Relaxed structures: Pm-3m ScAl3(110) on I4/mcm BaTe2(112)

3 cells of ScAl3(110) on 1 of BaTe2(112), with [1-11] along [11-1]; the film is strained by +2.0% and −4.1% in the plane and +0.7% along its normal. The learned potential PET-MAD placed the film on the substrate, for up to three pairs of terminations. DFT then relaxed up to 6 Å on each side of the interface, with the rest of the substrate held and the rest of the film rigid, and the same atoms of each slab alone.

The interface (36 Al, 14 Ba, 12 Sc and 28 Te atoms), relaxed in r2SCAN+rVV10:
90
Lattice="6.7786 0 0 0 10.1912 0 0 0 48" pbc="T T F"
Te 5.68 7.645 6.874
Te 4.517 1.152 7.797
Te 4.516 3.946 7.797
Ba 1.087 5.148 7.942
Ba 1.089 10.141 7.944
Te 3.592 7.648 8.7
Te 1.753 2.55 10.25
Ba 4.125 0.016 11.19
Ba 4.123 5.083 11.189
Te 0.747 6.253 11.214
Te 0.749 9.028 11.216
Te 6.461 2.548 12.122
Te 4.729 7.643 13.641
Ba 0.291 0 14.562
Te 3.68 1.152 14.562
Te 3.68 3.944 14.562
Ba 0.291 5.096 14.562
Te 2.631 7.643 15.483
Te 0.899 2.548 17.002
Ba 3.239 0 17.922
Ba 3.239 5.096 17.922
Te 6.628 6.247 17.922
Te 6.628 9.04 17.922
Te 5.579 2.548 18.843
Te 3.847 7.643 20.362
Ba 6.187 0 21.283
Te 2.798 1.152 21.283
Te 2.798 3.944 21.283
Ba 6.187 5.096 21.283
Te 1.748 7.643 22.203
Te 0.017 2.548 23.723
Te 6.039 9.019 24.535
Ba 2.683 10.139 24.546
Ba 2.139 5.12 24.632
Te 5.555 6.262 24.779
Te 4.534 2.718 25.612
Te 3.353 8.763 27.596
Ba 6.355 0.507 27.661
Ba 4.35 5.519 28.153
Te 0.414 3.829 28.598
Te 0.442 7.775 29.222
Te 3.354 1.772 29.26
Sc 3.051 9.073 30.576
Sc 5.565 2.419 30.868
Sc 0.849 5.536 30.888
Al 0.888 0.621 31.069
Al 3.14 3.936 31.096
Al 5.346 7.421 31.126
Al 5.403 4.828 32.415
Al 3.132 6.509 32.358
Al 5.393 9.889 32.363
Al 3.229 1.368 32.469
Al 0.936 3.099 32.507
Al 0.927 8.174 32.474
Al 3.197 9.009 33.843
Sc 0.942 0.518 33.926
Al 5.459 2.218 33.877
Sc 3.205 3.94 33.95
Al 0.934 5.632 33.888
Sc 5.437 7.304 33.953
Al 3.208 1.359 35.328
Al 0.925 3.076 35.33
Al 5.463 4.771 35.335
Al 3.159 6.49 35.332
Al 0.945 8.166 35.324
Al 5.425 9.871 35.299
Al 0.932 0.52 36.81
Sc 5.449 2.221 36.82
Al 3.191 3.918 36.81
Sc 0.93 5.618 36.82
Al 5.451 7.315 36.81
Sc 3.19 9.015 36.82
Al 3.207 1.37 38.284
Al 0.913 3.071 38.288
Al 5.466 4.768 38.284
Al 3.172 6.468 38.288
Al 0.947 8.165 38.284
Al 5.432 9.866 38.288
Sc 0.931 0.521 39.668
Sc 3.191 3.918 39.668
Sc 5.45 7.316 39.668
Al 5.449 2.218 39.908
Al 0.93 5.615 39.908
Al 3.189 9.012 39.908
Al 3.237 1.344 41.126
Al 0.892 3.098 41.131
Al 5.496 4.741 41.126
Al 3.152 6.495 41.131
Al 0.977 8.138 41.126
Al 5.412 9.892 41.131

The strained slab of Pm-3m ScAl3(110) alone (36 Al and 12 Sc atoms), relaxed in r2SCAN+rVV10:
48
Lattice="6.7786 0 0 0 10.1912 0 0 0 24" pbc="T T F"
Sc 5.422 2.237 6.93
Sc 0.903 5.634 6.93
Sc 3.163 9.031 6.93
Al 0.903 0.539 6.961
Al 3.162 3.936 6.961
Al 5.422 7.333 6.961
Al 3.158 1.388 8.361
Al 0.907 3.086 8.362
Al 5.417 4.785 8.362
Al 3.167 6.483 8.362
Al 0.899 8.182 8.361
Al 5.426 9.88 8.362
Al 5.423 2.236 9.847
Al 0.904 5.633 9.847
Al 3.163 9.03 9.847
Sc 0.904 0.538 9.903
Sc 3.163 3.935 9.903
Sc 5.423 7.332 9.903
Al 3.179 1.382 11.279
Al 0.889 3.09 11.279
Al 5.439 4.779 11.279
Al 3.148 6.487 11.279
Al 0.92 8.177 11.279
Al 5.408 9.884 11.279
Al 0.906 0.536 12.759
Sc 5.424 2.236 12.77
Al 3.165 3.933 12.759
Sc 0.904 5.633 12.77
Al 5.425 7.33 12.759
Sc 3.164 9.03 12.77
Al 3.181 1.386 14.233
Al 0.887 3.086 14.237
Al 5.44 4.783 14.233
Al 3.147 6.484 14.237
Al 0.921 8.18 14.233
Al 5.406 9.881 14.237
Sc 0.905 0.536 15.617
Sc 3.165 3.934 15.617
Sc 5.425 7.331 15.617
Al 5.423 2.233 15.857
Al 0.904 5.63 15.857
Al 3.163 9.027 15.857
Al 3.211 1.359 17.075
Al 0.867 3.113 17.081
Al 5.47 4.756 17.075
Al 3.126 6.51 17.081
Al 0.951 8.153 17.075
Al 5.386 9.907 17.081

The interface (36 Al, 14 Ba, 12 Sc and 28 Te atoms), relaxed in r2SCAN+rVV10:
90
Lattice="6.7786 0 0 0 10.1912 0 0 0 48" pbc="T T F"
Te 5.68 7.645 7.007
Te 4.517 1.152 7.93
Te 4.516 3.946 7.93
Ba 1.087 5.148 8.075
Ba 1.089 10.141 8.077
Te 3.592 7.648 8.832
Te 1.753 2.55 10.383
Ba 4.125 0.016 11.323
Ba 4.123 5.083 11.322
Te 0.747 6.253 11.347
Te 0.749 9.028 11.348
Te 6.461 2.548 12.255
Te 4.729 7.643 13.774
Ba 0.291 0 14.695
Te 3.68 1.152 14.695
Te 3.68 3.944 14.695
Ba 0.291 5.096 14.695
Te 2.631 7.643 15.615
Te 0.899 2.548 17.134
Ba 3.239 0 18.055
Ba 3.239 5.096 18.055
Te 6.628 6.247 18.055
Te 6.628 9.04 18.055
Te 5.579 2.548 18.976
Te 3.847 7.643 20.495
Ba 6.187 0 21.416
Te 2.798 1.152 21.416
Te 2.798 3.944 21.416
Ba 6.187 5.096 21.416
Te 1.748 7.643 22.336
Te 0.017 2.548 23.855
Ba 2.416 5.177 24.721
Te 5.838 6.288 24.696
Te 5.758 9.075 24.788
Ba 2.335 10.095 24.77
Te 4.623 2.56 25.635
Te 2.975 7.522 27.231
Ba 5.285 5.117 27.973
Ba 4.88 0.06 28.138
Te 1.448 1.218 28.084
Te 1.916 4.063 28.123
Te 0.303 7.895 29.214
Al 0.589 0.963 30.74
Al 2.777 4.204 30.794
Al 5.094 2.575 30.901
Al 0.522 5.843 30.94
Al 4.943 7.583 30.852
Al 2.857 9.322 30.98
Al 5.106 0.055 32.074
Al 0.563 3.359 32.136
Al 2.771 6.743 32.129
Sc 0.55 8.539 32.242
Sc 2.814 1.685 32.359
Sc 5.056 5.087 32.35
Al 0.539 0.854 33.737
Al 5.091 2.542 33.709
Al 2.803 4.247 33.742
Al 0.545 5.98 33.747
Al 5.051 7.674 33.681
Al 2.81 9.351 33.746
Sc 5.073 0.014 35.188
Al 2.82 1.701 35.196
Sc 0.556 3.403 35.174
Al 5.074 5.1 35.19
Sc 2.817 6.799 35.176
Al 0.547 8.49 35.157
Al 0.548 0.86 36.66
Al 5.079 2.552 36.658
Al 2.807 4.257 36.66
Al 0.56 5.949 36.658
Al 5.067 7.654 36.66
Al 2.819 9.346 36.658
Sc 2.812 1.707 38.043
Sc 5.072 5.104 38.043
Sc 0.553 8.502 38.043
Al 5.071 0.008 38.122
Al 0.552 3.405 38.122
Al 2.812 6.802 38.122
Al 0.561 0.863 39.598
Al 5.06 2.554 39.601
Al 2.821 4.26 39.598
Al 0.541 5.951 39.601
Al 5.08 7.657 39.598
Al 2.8 9.348 39.601
Sc 5.068 0.01 41.04
Al 2.811 1.708 40.984
Sc 0.549 3.407 41.04
Al 5.07 5.106 40.984
Sc 2.808 6.804 41.04
Al 0.551 8.503 40.984

The strained slab of Pm-3m ScAl3(110) alone (36 Al and 12 Sc atoms), relaxed in r2SCAN+rVV10:
48
Lattice="6.7786 0 0 0 10.1912 0 0 0 24" pbc="T T F"
Al 0.501 0.875 6.919
Al 5.106 2.518 6.923
Al 2.759 4.27 6.921
Al 0.585 5.914 6.922
Al 5.02 7.667 6.919
Al 2.847 9.311 6.924
Al 0.542 3.392 8.148
Al 2.801 6.789 8.146
Al 5.061 10.187 8.145
Sc 2.801 1.694 8.377
Sc 5.06 5.092 8.377
Sc 0.542 8.489 8.376
Al 0.522 0.848 9.764
Al 5.079 2.544 9.768
Al 2.782 4.245 9.763
Al 0.56 5.941 9.768
Al 5.042 7.642 9.764
Al 2.819 9.338 9.768
Al 2.802 1.694 11.226
Sc 0.542 3.394 11.245
Al 5.062 5.091 11.226
Sc 2.801 6.791 11.245
Al 0.542 8.488 11.225
Sc 5.061 10.188 11.244
Al 0.537 0.848 12.702
Al 5.069 2.54 12.7
Al 2.797 4.245 12.702
Al 0.55 5.937 12.7
Al 5.056 7.643 12.702
Al 2.809 9.334 12.7
Sc 2.802 1.695 14.085
Sc 5.062 5.093 14.085
Sc 0.543 8.49 14.085
Al 0.542 3.393 14.164
Al 2.801 6.79 14.164
Al 5.061 10.187 14.164
Al 0.551 0.851 15.64
Al 5.05 2.542 15.642
Al 2.811 4.248 15.64
Al 0.531 5.939 15.642
Al 5.07 7.645 15.64
Al 2.79 9.337 15.642
Al 2.8 1.697 17.026
Al 5.06 5.094 17.026
Al 0.541 8.491 17.026
Sc 0.539 3.395 17.081
Sc 2.798 6.792 17.081
Sc 5.058 10.189 17.081
